Relaxed structures from a DFT study of these cases:
- the reaction Mo(NMe2)4 → Mo(NMe2)3* + NMe2* (Mo(NMe2)4 = tetrakis(dimethylamido)molybdenum) on bare TiN(100)
- the reaction Mo(NMe2)4 → C8H23MoN4* + H* (by C-H scission, on the surface's metal atoms; Mo(NMe2)4 = tetrakis(dimethylamido)molybdenum) on bare TiN(100)
- tetrakis(dimethylamido)molybdenum adsorbed on bare TiN(100)

They can include metastable forms and reference structures, such as a clean host or a free molecule. Learned potentials proposed many of the starting structures, and made any amorphous part.

A slab (C8H24MoN56Ti52, net moment 0.8 μB), relaxed in r2SCAN+rVV10 with the first 52 atoms held:
141
Lattice="10.77 0 0 0 10.77 0 0 0 27.5" pbc="T T F"
N 0 0 6
Ti 2.071 0.414 6
N 4.142 0.828 6
Ti 6.214 1.243 6
N 8.285 1.657 6
Ti 10.356 2.071 6
N 1.657 2.485 6
Ti 3.728 2.9 6
N 5.799 3.314 6
Ti 7.87 3.728 6
N 9.942 4.142 6
Ti 1.243 4.557 6
N 3.314 4.971 6
Ti 5.385 5.385 6
N 7.456 5.799 6
Ti 9.527 6.214 6
N 0.828 6.628 6
Ti 2.9 7.042 6
N 4.971 7.456 6
Ti 7.042 7.87 6
N 9.113 8.285 6
Ti 0.414 8.699 6
N 2.485 9.113 6
Ti 4.557 9.527 6
N 6.628 9.942 6
Ti 8.699 10.356 6
Ti 0 0 8.112
N 2.071 0.414 8.112
Ti 4.142 0.828 8.112
N 6.214 1.243 8.112
Ti 8.285 1.657 8.112
N 10.356 2.071 8.112
Ti 1.657 2.485 8.112
N 3.728 2.9 8.112
Ti 5.799 3.314 8.112
N 7.87 3.728 8.112
Ti 9.942 4.142 8.112
N 1.243 4.557 8.112
Ti 3.314 4.971 8.112
N 5.385 5.385 8.112
Ti 7.456 5.799 8.112
N 9.527 6.214 8.112
Ti 0.828 6.628 8.112
N 2.9 7.042 8.112
Ti 4.971 7.456 8.112
N 7.042 7.87 8.112
Ti 9.113 8.285 8.112
N 0.414 8.699 8.112
Ti 2.485 9.113 8.112
N 4.557 9.527 8.112
Ti 6.628 9.942 8.112
N 8.699 10.356 8.112
N 10.768 0 10.237
Ti 2.092 0.419 10.213
Ti 10.353 2.071 10.222
N 1.664 2.488 10.234
Ti 3.763 2.884 10.239
Ti 7.846 3.708 10.217
N 9.94 4.141 10.235
Ti 1.253 4.558 10.223
N 3.32 4.968 10.234
Ti 5.391 5.361 10.217
N 7.458 5.801 10.235
Ti 9.531 6.211 10.224
N 0.832 6.628 10.235
Ti 2.903 7.049 10.227
N 4.972 7.458 10.236
Ti 7.039 7.892 10.217
N 9.112 8.286 10.232
Ti 0.411 8.697 10.224
N 2.492 9.116 10.235
Ti 4.582 9.561 10.232
Ti 8.664 10.359 10.219
N 4.14 0.83 10.26
Ti 6.197 1.24 10.345
N 8.274 1.653 10.275
N 5.801 3.311 10.268
N 6.627 9.944 10.268
Ti 1.633 2.494 12.222
Ti 9.956 4.156 12.224
Ti 3.312 4.987 12.221
Ti 7.47 5.8 12.218
Ti 0.831 6.625 12.233
Ti 4.974 7.456 12.215
Ti 9.13 8.274 12.225
Ti 2.468 9.095 12.224
Ti 0.005 10.764 12.218
N 2.045 0.408 12.336
Ti 8.327 1.667 12.305
N 3.718 2.918 12.348
N 7.889 3.741 12.322
N 5.39 5.407 12.34
N 7.054 7.852 12.34
N 8.718 10.351 12.322
Ti 4.095 0.819 12.428
N 6.204 1.24 12.384
N 10.356 2.072 12.41
N 1.249 4.559 12.394
N 9.534 6.21 12.393
N 2.905 7.043 12.396
N 0.415 8.7 12.395
N 4.554 9.507 12.351
Ti 5.82 3.334 12.486
Ti 6.656 9.929 12.483
Mo 6.172 1.242 14.48
N 3.942 0.801 14.551
H 3.131 2.743 14.632
N 5.917 3.553 14.593
N 6.823 9.768 14.59
H 8.028 3.741 14.729
H 3.889 4.229 14.662
H 5.216 8.355 14.652
H 3.975 9.469 14.663
H 8.846 10.404 14.727
H 7.131 5.273 14.803
H 8.603 8.644 14.81
H 1.994 1.447 15.004
H 2.41 10.205 15.007
C 3.035 1.791 15.128
H 9.648 1.931 15.054
C 7.127 4.205 15.104
C 8.19 9.631 15.104
C 3.5 10.309 15.141
C 4.829 4.327 15.203
H 5.083 5.394 15.189
H 6.764 7.751 15.198
C 6.115 8.636 15.201
N 7.719 1.544 15.719
C 9.095 1.818 15.991
H 3.196 1.928 16.208
H 4.645 4.041 16.248
H 7.153 4.202 16.204
H 5.824 8.833 16.242
H 8.212 9.65 16.204
H 3.691 10.264 16.224
H 9.575 1.008 16.568
H 5.826 1.172 16.584
H 9.229 2.746 16.574
C 6.894 1.381 16.877
H 7.175 0.522 17.508
H 6.83 2.282 17.51

A slab (C8H24MoN56Ti52), relaxed in r2SCAN+rVV10 with the first 52 atoms held:
141
Lattice="10.77 0 0 0 10.77 0 0 0 27.5" pbc="T T F"
N 0 0 6
Ti 2.071 0.414 6
N 4.142 0.828 6
Ti 6.214 1.243 6
N 8.285 1.657 6
Ti 10.356 2.071 6
N 1.657 2.485 6
Ti 3.728 2.9 6
N 5.799 3.314 6
Ti 7.87 3.728 6
N 9.942 4.142 6
Ti 1.243 4.557 6
N 3.314 4.971 6
Ti 5.385 5.385 6
N 7.456 5.799 6
Ti 9.527 6.214 6
N 0.828 6.628 6
Ti 2.9 7.042 6
N 4.971 7.456 6
Ti 7.042 7.87 6
N 9.113 8.285 6
Ti 0.414 8.699 6
N 2.485 9.113 6
Ti 4.557 9.527 6
N 6.628 9.942 6
Ti 8.699 10.356 6
Ti 0 0 8.112
N 2.071 0.414 8.112
Ti 4.142 0.828 8.112
N 6.214 1.243 8.112
Ti 8.285 1.657 8.112
N 10.356 2.071 8.112
Ti 1.657 2.485 8.112
N 3.728 2.9 8.112
Ti 5.799 3.314 8.112
N 7.87 3.728 8.112
Ti 9.942 4.142 8.112
N 1.243 4.557 8.112
Ti 3.314 4.971 8.112
N 5.385 5.385 8.112
Ti 7.456 5.799 8.112
N 9.527 6.214 8.112
Ti 0.828 6.628 8.112
N 2.9 7.042 8.112
Ti 4.971 7.456 8.112
N 7.042 7.87 8.112
Ti 9.113 8.285 8.112
N 0.414 8.699 8.112
Ti 2.485 9.113 8.112
N 4.557 9.527 8.112
Ti 6.628 9.942 8.112
N 8.699 10.356 8.112
Ti 2.104 0.416 10.221
N 8.278 1.648 10.235
Ti 10.348 2.061 10.228
N 1.661 2.486 10.234
Ti 3.76 2.876 10.239
Ti 7.848 3.725 10.223
N 9.939 4.148 10.233
Ti 1.252 4.556 10.218
N 3.316 4.965 10.241
Ti 5.386 5.358 10.232
N 7.454 5.799 10.236
Ti 9.521 6.244 10.217
N 0.827 6.626 10.235
Ti 2.897 7.052 10.219
N 4.976 7.455 10.245
Ti 7.068 7.877 10.221
Ti 0.378 8.691 10.221
N 2.483 9.112 10.231
Ti 4.576 9.558 10.233
Ti 8.683 10.325 10.215
N 0.004 10.766 10.237
N 4.147 0.829 10.264
Ti 6.192 1.246 10.316
N 5.804 3.315 10.265
N 9.11 8.284 10.26
N 6.627 9.946 10.276
Ti 8.371 1.676 12.215
Ti 1.625 2.489 12.223
Ti 9.954 4.149 12.213
Ti 3.307 4.977 12.228
Ti 7.466 5.804 12.225
Ti 0.829 6.625 12.224
Ti 4.959 7.441 12.223
Ti 2.487 9.095 12.222
Ti 10.768 10.752 12.22
N 2.016 0.401 12.317
N 3.688 2.929 12.348
N 7.896 3.73 12.329
N 9.534 6.193 12.345
N 4.536 9.483 12.325
Ti 6.653 9.914 12.344
N 6.233 1.245 12.374
N 10.367 2.073 12.409
Ti 5.819 3.321 12.429
N 1.244 4.562 12.385
N 5.389 5.388 12.388
N 2.902 7.039 12.391
N 7.037 7.864 12.377
N 0.422 8.695 12.35
N 8.716 10.362 12.363
Ti 4.11 0.821 12.49
Ti 9.12 8.278 12.557
Mo 5.779 1.012 14.404
N 9.185 8.18 14.526
H 2.4 9.683 14.542
N 3.734 0.561 14.593
N 6.164 3.073 14.585
H 8.133 2.274 14.712
H 7.671 6.75 14.742
H 2.952 2.507 14.752
H 4.128 9.266 14.814
H 1.75 1.203 14.906
H 8.046 4.013 14.946
H 10.485 9.791 14.866
H 4.3 3.949 14.995
C 3.348 9.994 15.032
C 2.78 1.51 15.156
C 7.511 3.077 15.15
C 8.595 7.079 15.236
H 9.27 6.203 15.305
C 10.205 8.827 15.307
C 5.298 3.891 15.428
H 0.364 8.231 15.382
H 5.691 4.915 15.495
H 8.108 0.023 15.581
H 3.127 9.957 16.105
N 6.115 0.265 16.226
H 7.481 2.9 16.232
H 2.842 1.566 16.252
H 8.322 7.356 16.267
H 9.865 9.024 16.336
H 5.216 3.483 16.445
C 7.496 10.664 16.479
H 7.575 9.601 16.752
H 4.312 0.415 17.288
H 7.937 0.482 17.301
C 5.313 0.005 17.399
H 5.227 9.698 17.616
H 5.766 0.472 18.286

A slab (C8H24MoN56Ti52), relaxed in r2SCAN+rVV10 with the first 52 atoms held:
141
Lattice="10.77 0 0 0 10.77 0 0 0 27.5" pbc="T T F"
N 0 0 6
Ti 2.071 0.414 6
N 4.142 0.828 6
Ti 6.213 1.243 6
N 8.285 1.657 6
Ti 10.356 2.071 6
N 1.657 2.485 6
Ti 3.728 2.9 6
N 5.799 3.314 6
Ti 7.87 3.728 6
N 9.941 4.142 6
Ti 1.243 4.557 6
N 3.314 4.971 6
Ti 5.385 5.385 6
N 7.456 5.799 6
Ti 9.527 6.213 6
N 0.828 6.628 6
Ti 2.9 7.042 6
N 4.971 7.456 6
Ti 7.042 7.87 6
N 9.113 8.285 6
Ti 0.414 8.699 6
N 2.485 9.113 6
Ti 4.557 9.527 6
N 6.628 9.941 6
Ti 8.699 10.356 6
Ti 0 0 8.112
N 2.071 0.414 8.112
Ti 4.142 0.828 8.112
N 6.213 1.243 8.112
Ti 8.285 1.657 8.112
N 10.356 2.071 8.112
Ti 1.657 2.485 8.112
N 3.728 2.9 8.112
Ti 5.799 3.314 8.112
N 7.87 3.728 8.112
Ti 9.941 4.142 8.112
N 1.243 4.557 8.112
Ti 3.314 4.971 8.112
N 5.385 5.385 8.112
Ti 7.456 5.799 8.112
N 9.527 6.213 8.112
Ti 0.828 6.628 8.112
N 2.9 7.042 8.112
Ti 4.971 7.456 8.112
N 7.042 7.87 8.112
Ti 9.113 8.285 8.112
N 0.414 8.699 8.112
Ti 2.485 9.113 8.112
N 4.557 9.527 8.112
Ti 6.628 9.941 8.112
N 8.699 10.356 8.112
N 0.005 0.003 10.233
Ti 2.089 0.457 10.231
Ti 6.175 1.238 10.217
N 8.285 1.658 10.237
Ti 10.393 2.078 10.22
N 5.789 3.31 10.245
Ti 7.864 3.726 10.232
N 9.947 4.144 10.234
Ti 1.275 4.529 10.235
Ti 5.36 5.372 10.219
N 7.454 5.799 10.235
Ti 9.538 6.213 10.223
N 0.832 6.623 10.238
Ti 2.902 7.008 10.228
N 4.968 7.458 10.238
Ti 7.043 7.869 10.221
N 9.115 8.284 10.235
Ti 0.417 8.71 10.226
N 2.483 9.114 10.24
Ti 4.545 9.551 10.23
N 6.622 9.941 10.234
Ti 8.694 10.356 10.221
N 4.137 0.83 10.257
N 1.666 2.489 10.285
Ti 3.708 2.898 10.344
N 3.315 4.967 10.258
Ti 8.282 1.645 12.215
Ti 5.877 3.33 12.229
Ti 9.913 4.142 12.228
Ti 7.466 5.815 12.224
Ti 0.818 6.646 12.225
Ti 4.981 7.458 12.222
Ti 9.113 8.284 12.231
Ti 2.485 9.096 12.222
Ti 6.636 9.938 12.225
Ti 10.752 10.759 12.225
N 2.052 0.382 12.326
N 6.224 1.241 12.339
N 10.31 2.06 12.305
N 1.213 4.579 12.327
N 5.402 5.392 12.341
Ti 4.14 0.805 12.424
N 7.878 3.727 12.412
Ti 3.308 4.992 12.426
N 9.529 6.219 12.389
N 2.902 7.059 12.36
N 7.045 7.869 12.388
N 0.415 8.7 12.393
N 4.565 9.509 12.357
N 8.693 10.357 12.392
N 3.762 2.906 12.492
Ti 1.653 2.487 12.58
H 1.194 0.281 14.622
N 4.16 0.758 14.573
N 1.145 2.385 14.629
Mo 3.263 2.803 14.579
N 3.318 5.033 14.577
H 10.337 0.99 14.744
H 9.937 3.115 14.71
H 0.434 4.365 14.656
H 1.374 5.878 14.671
H 2.656 10.036 14.659
H 6.155 0.073 14.873
H 5.969 1.822 14.901
H 5.389 4.692 14.901
H 4.932 6.389 14.883
C 0.62 1.09 15.061
C 0.178 3.393 15.061
C 5.476 0.887 15.191
C 4.591 5.385 15.196
C 2.33 5.908 15.199
H 2.673 6.953 15.184
H 4.258 9.499 15.164
C 3.559 10.348 15.188
H 0.631 0.954 16.149
H 0.105 3.492 16.151
H 2.144 5.62 16.244
H 3.284 10.541 16.235
H 5.409 0.846 16.283
H 4.515 5.39 16.288
N 3.254 2.797 16.62
H 5.338 3.191 16.65
H 1.262 2.418 17.185
C 4.499 3.029 17.328
C 2.235 2.595 17.623
H 4.758 2.178 17.979
H 4.431 3.91 17.987
H 2.474 1.736 18.273
H 2.15 3.469 18.291
